Relaxed point defects in BiPb3Ir4O14 (Pmma)

Each is one defect in a periodic cell, named by the atoms that it adds and removes. Nearby atoms may have rearranged, and its site needn't be the most stable one. Unless it was free, the lattice is the bulk crystal's, which may come from another functional.

One O vacancy (Bi4Ir16O55Pb12), relaxed in r2SCAN:
87
Lattice="7.2855 -7.2729 0 7.2855 7.2729 0 0 0 10.2946" pbc="T T T"
Ir 3.645 -0.012 0.004
Ir 7.283 0.012 0.004
Ir 10.93 0.012 0.004
Ir 7.283 7.261 0.004
O 5.464 0 0.8
O 12.75 0 0.8
O 5.627 -3.636 1.175
O 5.301 3.636 1.175
O 7.633 -5.813 1.295
O 3.3 -1.481 1.291
O 7.633 -1.46 1.295
O 10.581 -1.46 1.295
O 3.296 1.46 1.295
O 7.629 1.481 1.291
O 10.585 1.481 1.291
O 7.629 5.792 1.291
O 9.107 -3.636 1.82
O 9.107 3.636 1.784
Pb 5.472 -5.446 2.536
Pb 5.472 -1.827 2.536
Pb 5.456 1.827 2.536
Pb 5.456 5.446 2.536
Ir 9.107 -1.806 2.582
Ir 1.821 1.806 2.582
Ir 9.107 1.83 2.577
Ir 9.107 5.443 2.577
O 1.821 -0.006 3.413
O 9.107 0.006 3.413
O 7.62 -5.137 3.868
O 3.303 -2.155 3.86
O 7.62 -2.136 3.868
O 10.594 -2.136 3.868
O 5.464 0 3.918
O 12.75 0 3.918
O 3.308 2.136 3.868
O 7.625 2.155 3.86
O 10.589 2.155 3.86
O 7.625 5.118 3.86
O 5.459 -3.636 4.327
O 5.47 3.636 4.327
Ir 7.276 -3.636 5.131
Ir 3.652 3.636 5.131
Ir 7.295 3.636 5.134
Ir 10.919 3.636 5.134
Bi 7.288 -7.225 5.173
Bi 3.64 0.048 5.173
Bi 7.288 -0.048 5.173
Bi 10.926 -0.048 5.173
O 9.107 -3.636 5.919
O 9.107 3.636 5.939
O 6.93 -5.132 6.409
O 3.969 -2.15 6.426
O 6.93 -2.141 6.409
O 11.284 -2.141 6.409
O 3.998 2.141 6.409
O 6.96 2.15 6.426
O 11.254 2.15 6.426
O 6.96 5.123 6.426
O 9.107 -0.184 6.526
O 1.821 0.184 6.526
O 5.464 0 6.879
O 12.75 0 6.879
Pb 1.821 -1.798 7.739
Ir 5.447 -1.818 7.713
Ir 5.481 1.818 7.713
Pb 9.107 1.798 7.739
Ir 12.733 1.818 7.713
Ir 5.481 5.455 7.713
Pb 9.107 -5.351 7.812
Pb 9.107 -1.922 7.812
O 5.444 -3.636 8.497
O 5.484 3.636 8.497
O 6.92 -5.821 8.998
O 3.984 -1.476 9.005
O 6.92 -1.452 8.998
O 11.293 -1.452 8.998
O 4.008 1.452 8.998
O 6.944 1.476 9.005
O 11.27 1.476 9.005
O 9.107 3.636 9.001
O 6.944 5.797 9.005
O 1.821 -0.004 9.499
O 9.107 0.004 9.499
Pb 7.381 -3.636 10.233
Pb 10.833 -3.636 10.233
Pb 3.669 -3.636 10.28
Pb 7.259 3.636 10.28
